Relaxed surfaces of Y3InTe2 (Immm)

Miller indices refer to the conventional cell with roughly a = 4.2 Å, b = 6.2 Å, c = 13.6 Å. A slab's termination, or an adsorbate's site, needn't be the most stable one. Unless it was free, the lattice is the bulk crystal's, which may come from another functional.

A (010) slab (5 In, 10 Te and 15 Y atoms), relaxed in r2SCAN+rVV10:
30
Lattice="4.2387 0 0 0 13.4411 0 0 0 27.6395" pbc="T T F"
Te 2.119 2.23 7.452
In 2.119 6.721 7.517
Te 2.119 11.211 7.452
Y 0 4.507 7.756
Y 0 8.934 7.756
Y 0 0 7.898
Y 2.119 2.166 10.704
Y 2.119 6.721 10.705
Y 2.119 11.275 10.704
In 0 0 10.806
Te 0 4.427 10.751
Te 0 9.014 10.751
Y 0 0 13.82
Te 2.119 2.273 13.82
Y 0 4.529 13.82
In 2.119 6.721 13.82
Y 0 8.912 13.82
Te 2.119 11.168 13.82
In 0 0 16.834
Y 2.119 2.166 16.935
Te 0 4.427 16.889
Y 2.119 6.721 16.934
Te 0 9.014 16.889
Y 2.119 11.275 16.935
Y 0 0 19.742
Y 0 4.507 19.884
Y 0 8.934 19.884
In 2.119 6.721 20.122
Te 2.119 2.23 20.188
Te 2.119 11.211 20.188

A (103) slab (5 In, 10 Te and 15 Y atoms), relaxed in r2SCAN+rVV10:
30
Lattice="6.1698 0 0 -3.0849 9.2515 0 0 0 27.6962" pbc="T T F"
Te 3.085 0.418 7.502
In 0 3.542 7.534
Te 3.085 6.628 7.562
Y 3.085 3.534 7.796
Y 0 6.573 7.832
Y 0 0.484 7.867
Y 3.085 0.526 10.744
Y 0 3.542 10.662
In 0 0.521 10.822
Te 3.085 3.653 10.81
Te 0 6.67 10.796
Y 3.085 6.757 10.766
Y 0 0.642 13.828
Te 0 3.736 13.801
Y 0 6.851 13.848
In 3.085 6.851 13.848
Te 3.085 0.714 13.896
Y 3.085 3.809 13.868
Te 0 0.798 16.887
In 3.085 3.929 16.874
Y 3.085 6.945 16.93
Te 0 7.032 16.901
Y 3.085 0.909 17.035
Y 0 3.924 16.952
Y 3.085 3.966 19.829
Y 0 0.917 19.9
Y 0 7.128 19.864
Te 3.085 7.074 20.134
In 3.085 0.908 20.162
Te 0 4.032 20.195
